Relaxed structures from a DFT study of these cases:
- HfCl4 adsorbed on a full inhibitor layer of trimethoxy(propyl)silane (bound by Si(nPr)(OMe)3 → SiC6H15O3* + ½ H2; 1.9 per nm²) on bare Ru(0001)
- the reaction [C6H15O3Si]* + HfCl4 → Cl* + [C6H15O3Si]HfCl3* at a full inhibitor layer of trimethoxy(propyl)silane (bound by Si(nPr)(OMe)3 → SiC6H15O3* + ½ H2; 1.9 per nm²) on bare Ru(0001)
- the reaction HfCl4 → HfCl3* + Cl* at a full inhibitor layer of trimethoxy(propyl)silane (bound by Si(nPr)(OMe)3 → SiC6H15O3* + ½ H2; 1.9 per nm²) on bare Ru(0001)
- HfCl4 adsorbed on a full inhibitor layer of trimethoxy(propyl)silane (bound by Si(nPr)(OMe)3 → SiC6H15O3* + ½ H2; 1.9 per nm²), less one molecule per cell, on bare Ru(0001)
- the reaction HfCl4 → HfCl3* + Cl* at a full inhibitor layer of trimethoxy(propyl)silane (bound by Si(nPr)(OMe)3 → SiC6H15O3* + ½ H2; 1.9 per nm²), less one molecule per cell, on bare Ru(0001)

They can include metastable forms and reference structures, such as a clean host or a free molecule. Learned potentials proposed many of the starting structures, and made any amorphous part.

A slab (C12Cl4H30HfO6Ru100Si2), relaxed in r2SCAN+rVV10 with the first 50 atoms held:
155
Lattice="13.485 0 0 -6.7425 11.6784 0 0 0 25" pbc="T T F"
Ru 0 1.557 6
Ru 2.697 1.557 6
Ru 5.394 1.557 6
Ru 8.091 1.557 6
Ru 10.788 1.557 6
Ru -1.349 3.893 6
Ru 1.348 3.893 6
Ru 4.045 3.893 6
Ru 6.742 3.893 6
Ru 9.439 3.893 6
Ru -2.697 6.229 6
Ru 0 6.229 6
Ru 2.697 6.229 6
Ru 5.394 6.229 6
Ru 8.091 6.229 6
Ru -4.046 8.564 6
Ru -1.349 8.564 6
Ru 1.348 8.564 6
Ru 4.045 8.564 6
Ru 6.742 8.564 6
Ru -5.394 10.9 6
Ru -2.697 10.9 6
Ru 0 10.9 6
Ru 2.697 10.9 6
Ru 5.394 10.9 6
Ru 1.348 0.779 8.126
Ru 4.045 0.779 8.126
Ru 6.742 0.779 8.126
Ru 9.439 0.779 8.126
Ru 12.136 0.779 8.126
Ru 0 3.114 8.126
Ru 2.697 3.114 8.126
Ru 5.394 3.114 8.126
Ru 8.091 3.114 8.126
Ru 10.788 3.114 8.126
Ru -1.349 5.45 8.126
Ru 1.348 5.45 8.126
Ru 4.045 5.45 8.126
Ru 6.742 5.45 8.126
Ru 9.439 5.45 8.126
Ru -2.697 7.786 8.126
Ru 0 7.786 8.126
Ru 2.697 7.786 8.126
Ru 5.394 7.786 8.126
Ru 8.091 7.786 8.126
Ru -4.046 10.121 8.126
Ru -1.349 10.121 8.126
Ru 1.348 10.121 8.126
Ru 4.045 10.121 8.126
Ru 6.742 10.121 8.126
Ru 2.694 1.562 10.247
Ru 5.397 1.554 10.25
Ru -2.693 6.226 10.239
Ru -0.002 6.224 10.247
Ru 8.092 6.224 10.237
Ru -1.351 8.569 10.245
Ru 4.049 8.568 10.234
Ru -5.382 10.895 10.25
Ru -2.692 10.899 10.231
Ru 5.383 10.912 10.211
Ru -0.002 1.552 10.26
Ru 8.088 1.555 10.257
Ru 10.782 1.562 10.253
Ru -1.346 3.894 10.25
Ru 1.345 3.896 10.266
Ru 4.04 3.898 10.259
Ru 6.739 3.897 10.254
Ru 9.444 3.895 10.25
Ru 2.69 6.226 10.262
Ru 5.396 6.228 10.251
Ru -4.061 8.573 10.299
Ru 1.344 8.559 10.263
Ru 6.753 8.555 10.253
Ru 0.001 10.908 10.258
Ru 2.688 10.906 10.274
Ru 1.338 0.781 12.294
Ru 4.022 0.809 12.272
Ru 6.711 0.815 12.347
Ru 9.455 0.804 12.344
Ru 12.141 0.763 12.278
Ru 0 3.082 12.338
Ru 2.715 3.094 12.283
Ru 5.362 3.132 12.306
Ru 8.103 3.147 12.285
Ru 10.777 3.113 12.274
Ru 4.067 5.423 12.287
Ru 6.736 5.423 12.288
Ru 9.426 5.42 12.273
Ru -1.384 5.46 12.338
Ru 1.362 5.458 12.344
Ru -2.681 7.782 12.294
Ru -0.013 7.801 12.271
Ru 2.713 7.79 12.297
Ru 5.374 7.795 12.318
Ru -1.345 10.104 12.268
Ru 1.308 10.108 12.334
Ru 4.077 10.115 12.303
Ru 6.738 10.177 12.314
Ru 8.091 7.738 12.382
Ru -4.009 10.146 12.406
Cl 4.02 8.555 14.27
H -2.732 7.438 14.368
C 6.453 0.913 14.505
H 5.437 2.859 14.459
C -1.636 5.558 14.489
O 9.351 0.824 14.567
O -0.07 3.158 14.593
H 7.993 3.278 14.624
O 1.261 5.516 14.636
Hf 7.606 9.553 14.593
O 1.286 10.193 14.576
H 5.62 0.213 14.676
H -2.505 4.929 14.74
H -1.012 7.612 14.73
H 1.623 1.993 14.912
H 3.228 6.013 14.944
Cl 7.887 7.162 14.877
H 1.169 8.177 14.925
Cl -3.674 10.489 14.943
C -1.883 6.988 14.956
Si 7.96 0.097 15.102
H 11.292 0.29 15.053
H 10.918 2.037 15.101
C 6.119 2.272 15.127
Si -0.139 4.746 15.113
H 0.058 1.204 15.219
C 10.546 1.037 15.339
C 0.62 2.13 15.332
H 2.845 4.306 15.264
C 2.49 5.335 15.373
C 7.308 3.15 15.482
C 1.048 9.105 15.485
H 6.989 4.152 15.775
H 0.032 9.165 15.885
H 5.501 2.129 16.026
H 7.898 2.716 16.295
H 1.777 9.142 16.296
H 10.318 0.947 16.401
H 0.692 2.408 16.383
H 2.318 5.571 16.423
C -2.268 7.166 16.424
Cl 6.336 10.348 16.443
H -2.512 8.21 16.634
O 8.152 0.046 16.732
O 0.033 4.687 16.75
H -3.144 6.562 16.671
H -1.444 6.865 17.075
H -1.981 4.335 17.191
H -0.636 11.654 17.166
C -0.98 4.164 17.599
C 0.341 11.531 17.647
H -0.843 3.089 17.747
H 0.395 10.527 18.076
H 7.17 0.585 18.451
H -0.91 4.662 18.566
